Relaxed crystal structures

Zr2CoH5 (I4/m), relaxed in r2SCAN:
{"group": "I4/m", "cell": {"a": 6.908, "c": 5.697}, "sites": [["Zr", "8h", 0.3272, 0.147, 0], ["Co", "4e", 0, 0, 0.2602], ["H", "4d", 0, 0.5, 0.25], ["H", "16i", 0.0901, 0.2123, 0.2029]]}

Cs2CoH5 (Fmm2), relaxed in r2SCAN:
{"group": "Fmm2", "cell": {"a": 9.061, "b": 8.807, "c": 8.627}, "sites": [["Cs", "8b", 0.25, 0.25, 0.25], ["Co", "4a", 0, 0, -0.0015], ["H", "4a", 0, 0, 0.1762], ["H", "8c", 0, 0.1688, 0.0323], ["H", "8c", 0, 0.0828, 0.8513]]}

K2CoH5 (Fmm2), relaxed in r2SCAN:
{"group": "Fmm2", "cell": {"a": 8.049, "b": 8.223, "c": 7.873}, "sites": [["K", "8b", 0.25, 0.25, 0.25], ["Co", "4a", 0, 0, -0.005], ["H", "4a", 0, 0, 0.19], ["H", "8c", 0, 0.182, 0.0281], ["H", "8c", 0, 0.0817, 0.8304]]}

K2CoH5 (I4mm), relaxed in r2SCAN:
{"group": "I4mm", "cell": {"a": 5.772, "c": 7.347}, "sites": [["K", "4b", 0, 0.5, 0], ["Co", "2a", 0, 0, 0.2431], ["H", "2a", 0, 0, 0.0468], ["H", "8c", 0.1902, 0.1902, 0.248]]}

Na2RhH5 (Fmm2), relaxed in r2SCAN:
{"group": "Fmm2", "cell": {"a": 6.969, "b": 8.037, "c": 6.811}, "sites": [["Na", "8b", 0.25, 0.25, 0.25], ["Rh", "4a", 0, 0, -0.0208], ["H", "4a", 0, 0, 0.2187], ["H", "8c", 0, 0.2047, 0.0076], ["H", "8c", 0, 0.0604, 0.7489]]}

ZrV2H5 (I41/amd), relaxed in r2SCAN:
{"group": "I4_1/amd", "origin": 2, "cell": {"a": 5.593, "c": 7.874}, "sites": [["Zr", "4a", 0, 0.75, 0.125], ["V", "8d", 0, 0, 0.5], ["H", "4b", 0, 0.25, 0.375], ["H", "16h", 0, 0.1023, 0.128]]}

Cs2RhH5 (Fmm2), relaxed in r2SCAN:
{"group": "Fmm2", "cell": {"a": 8.78, "b": 9.574, "c": 8.532}, "sites": [["Cs", "8b", 0.25, 0.25, 0.25], ["Rh", "4a", 0, 0, -0.0012], ["H", "4a", 0, 0, 0.1954], ["H", "8c", 0, 0.1751, 0.0025], ["H", "8d", 0.0605, 0, 0.8217]]}

K2IrH5 (Fmm2), relaxed in r2SCAN:
{"group": "Fmm2", "cell": {"a": 7.759, "b": 8.947, "c": 7.863}, "sites": [["K", "8b", 0.25, 0.25, 0.25], ["Ir", "4a", 0, 0, -0.0011], ["H", "4a", 0, 0, 0.217], ["H", "8c", 0, 0.1875, -0.0007], ["H", "8d", 0.1043, 0, 0.8272]]}
